Relaxed surfaces of CuAg3Pt4 (P2/m)

Miller indices refer to the conventional cell with roughly a = 4.8 Å, b = 2.8 Å, c = 9.4 Å, beta = 99.8°. A slab's termination, or an adsorbate's site, needn't be the most stable one. Unless it was free, the lattice is the bulk crystal's, which may come from another functional.

A (001) slab (6 Ag, 2 Cu and 8 Pt atoms), relaxed in r2SCAN+rVV10 with the first 8 atoms held:
16
Lattice="2.7658 0 0 0 4.7702 0 0 0 30.5012" pbc="T T F"
Pt 1.383 0.73 11.668
Pt 0 3.149 11.733
Ag 0 1.537 14.078
Ag 1.383 3.922 14.078
Pt 0 4.694 16.423
Pt 1.383 2.343 16.489
Ag 1.383 0.688 18.69
Cu 0 3.073 18.69
Pt 0 1.655 7.179
Pt 1.383 4.084 7.295
Cu 0 0.006 9.463
Ag 1.383 2.381 9.457
Pt 1.383 3.794 20.889
Pt 0 1.447 20.963
Ag 0 4.589 23.29
Ag 1.383 2.212 23.352

A (10-1) slab (9 Ag, 3 Cu and 12 Pt atoms), relaxed in r2SCAN+rVV10 with the first 8 atoms held:
24
Lattice="2.7658 0 0 0 9.7216 0 0 0 25.7252" pbc="T T F"
Pt 1.383 0.811 11.731
Ag 0 3.353 11.728
Pt 1.383 5.895 11.726
Cu 0 8.214 11.728
Pt 0 0.13 13.982
Ag 1.383 2.599 13.991
Pt 0 5.068 14
Ag 1.383 7.46 13.991
Ag 0 4.758 6.95
Cu 0 9.609 7.227
Pt 1.383 2.152 7.264
Pt 1.383 7.293 7.269
Ag 1.383 4.099 9.357
Pt 0 1.619 9.513
Pt 0 6.526 9.492
Ag 1.383 8.936 9.481
Pt 1.383 4.423 16.234
Pt 1.383 9.048 16.209
Ag 0 1.806 16.325
Cu 0 6.709 16.284
Pt 0 3.587 18.423
Pt 0 8.421 18.409
Ag 1.383 6.016 18.629
Ag 1.383 1.13 18.77

A (111) slab (15 Ag, 5 Cu and 20 Pt atoms), relaxed in r2SCAN+rVV10:
40
Lattice="5.514 0 0 -0.0807 9.7769 0 0 0 23.5341" pbc="T T F"
Ag -0.035 6.405 7.013
Ag 2.713 6.399 7.006
Ag 5.498 1.49 7.067
Pt 1.361 3.873 7.305
Pt 4.084 3.863 7.318
Pt 4.081 8.838 7.346
Cu 2.701 1.513 7.362
Pt 1.354 8.934 7.401
Ag 1.339 5.701 9.417
Ag 4.102 5.71 9.428
Cu 1.367 0.8 9.511
Ag 4.157 0.79 9.488
Pt 2.709 3.142 9.531
Pt -0.016 3.176 9.522
Pt 2.708 8.135 9.562
Pt -0.025 8.201 9.599
Pt 1.323 2.361 11.728
Cu 0 0 11.767
Ag 2.757 0 11.767
Pt 4.115 2.414 11.759
Ag -0.04 4.888 11.767
Ag 2.717 4.888 11.767
Pt 1.319 7.363 11.775
Pt 4.111 7.416 11.806
Pt 5.459 1.576 13.935
Pt 2.726 1.642 13.972
Pt 2.725 6.635 14.003
Pt 5.449 6.601 14.012
Ag 1.276 8.987 14.046
Cu 4.067 8.977 14.023
Ag 1.332 4.067 14.106
Ag 4.095 4.076 14.117
Pt 4.079 0.843 16.133
Pt 1.352 0.939 16.188
Pt 1.349 5.914 16.216
Pt 4.072 5.904 16.229
Cu 2.732 8.264 16.172
Ag 2.72 3.378 16.528
Ag 5.469 3.372 16.521
Ag -0.064 8.287 16.467

A (110) slab (30 Ag, 10 Cu and 40 Pt atoms), relaxed in r2SCAN+rVV10:
80
Lattice="5.514 0 0 2.5779 18.5245 0 0 0 26.313" pbc="T T F"
Ag 4.187 0.041 7.328
Cu 3.933 18.387 7.654
Ag 2.717 4.347 8.035
Ag 5.463 4.37 8.035
Pt 1.341 6.709 8.009
Pt 4.08 6.841 8.027
Pt 2.597 16.248 8.049
Pt 5.364 16.224 8.028
Ag 3.985 13.81 8.129
Ag 6.744 13.787 8.125
Pt 1.317 2.09 8.988
Pt 4.118 2.185 9.032
Pt 2.635 11.49 8.981
Pt 5.345 11.49 8.994
Ag 6.755 9.17 9.213
Cu 3.981 9.22 9.448
Cu 8.078 18.442 9.749
Ag 5.391 18.444 9.756
Pt 5.457 6.864 10.243
Pt 2.707 6.984 10.277
Pt 3.977 16.139 10.346
Pt 6.763 16.183 10.372
Ag 1.327 4.471 10.611
Ag 4.076 4.488 10.628
Ag 2.61 13.75 10.669
Ag 5.37 13.758 10.677
Pt 3.974 11.31 11.311
Pt 6.767 11.345 11.297
Pt 5.451 2.041 11.38
Pt 2.717 2.12 11.391
Ag 5.42 9.039 11.818
Cu 2.631 9.06 11.854
Ag 3.953 18.303 12.094
Cu 6.723 18.293 12.094
Pt 4.068 6.682 12.549
Pt 1.333 6.76 12.577
Pt 2.595 15.964 12.673
Pt 5.383 16.021 12.686
Ag 2.699 4.301 13.156
Ag 5.456 4.301 13.156
Ag 3.988 13.564 13.156
Ag 6.745 13.564 13.156
Pt 2.593 11.106 13.627
Pt 5.38 11.164 13.64
Pt 4.065 1.843 13.736
Pt 1.33 1.921 13.764
Cu 1.253 8.834 14.219
Ag 4.023 8.824 14.219
Ag 2.556 18.089 14.495
Cu 5.345 18.067 14.459
Pt 2.681 6.483 14.922
Pt 5.461 6.562 14.933
Pt 4.001 15.817 15.002
Pt 6.723 15.782 15.016
Ag 2.606 13.369 15.636
Ag 5.365 13.377 15.644
Ag 1.322 4.114 15.685
Ag 4.071 4.132 15.702
Pt 6.727 10.944 15.941
Pt 2.691 1.618 16.036
Pt 3.999 10.988 15.967
Pt 5.455 1.738 16.07
Ag 2.585 8.684 16.557
Cu 5.412 8.685 16.564
Cu 3.995 17.907 16.865
Ag 6.735 17.957 17.1
Pt 1.28 6.418 17.281
Pt 4.081 6.512 17.325
Pt 2.63 15.637 17.319
Pt 5.341 15.637 17.332
Ag 3.991 13.318 18.184
Ag 6.746 13.34 18.188
Pt 1.318 1.761 18.286
Pt 4.057 1.894 18.304
Ag 5.449 4.232 18.278
Ag 2.681 4.255 18.278
Pt 2.611 10.903 18.285
Pt 5.379 10.879 18.264
Cu 4.043 8.74 18.659
Ag 1.211 8.561 18.985
